Relaxed structures: R-3m GeSb2Te4(0001) on Fm-3m SrF2(111)

1 cell of GeSb2Te4(0001) on 1 of SrF2(111), with [11-20] along [10-1]; the film is strained by −4.2% and −4.2% in the plane and +4.3% along its normal. The learned potential PET-MAD placed the film on the substrate, for up to three pairs of terminations. DFT then relaxed up to 6 Å on each side of the interface, with the rest of the substrate held and the rest of the film rigid, and the same atoms of each slab alone.

The interface (12 F, 2 Ge, 4 Sb, 6 Sr and 8 Te atoms), relaxed in r2SCAN+rVV10:
32
Lattice="4.0827 0 0 -2.0414 3.5358 0 0 0 60.48" pbc="T T F"
F 0.004 0.002 6.884
Sr 2.043 1.178 7.699
F 0.004 2.357 8.538
F 2.043 1.18 10.176
Sr -0.002 2.357 11.015
F 0 0 11.852
F 0 2.357 13.519
Sr 0 0 14.352
F 2.041 1.179 15.185
F 0 0 16.852
Sr 2.041 1.179 17.686
F 0 2.357 18.519
F 2.041 1.179 20.186
Sr 0 2.357 21.021
F 0.002 0 21.86
F 0.004 2.357 23.497
Sr 0.004 0 24.34
F 2.046 1.179 25.153
Te 0.029 0.067 28.065
Sb 2.069 1.246 29.826
Te 0.031 2.422 31.913
Ge 0.026 0.066 33.648
Te 2.066 1.248 35.404
Sb 0.027 2.424 37.496
Te 0.025 0.07 39.273
Te 2.066 1.248 42.368
Sb 0.026 2.425 44.145
Te 0.024 0.07 46.237
Ge 2.067 1.245 47.993
Te 0.026 2.429 49.714
Sb 0.033 0.07 51.811
Te 2.069 1.25 53.588

The strained slab of R-3m GeSb2Te4(0001) alone (2 Ge, 4 Sb and 8 Te atoms), relaxed in r2SCAN+rVV10:
14
Lattice="4.0827 0 0 -2.0414 3.5358 0 0 0 40.32" pbc="T T F"
Te 0.03 0.068 7.403
Sb 2.068 1.248 9.17
Te 0.032 2.423 11.257
Ge 0.027 0.066 12.991
Te 2.068 1.248 14.747
Sb 0.029 2.424 16.839
Te 0.027 0.069 18.617
Te 2.067 1.248 21.711
Sb 0.027 2.424 23.488
Te 0.026 0.069 25.58
Ge 2.069 1.244 27.336
Te 0.028 2.428 29.057
Sb 0.035 0.069 31.155
Te 2.071 1.249 32.932
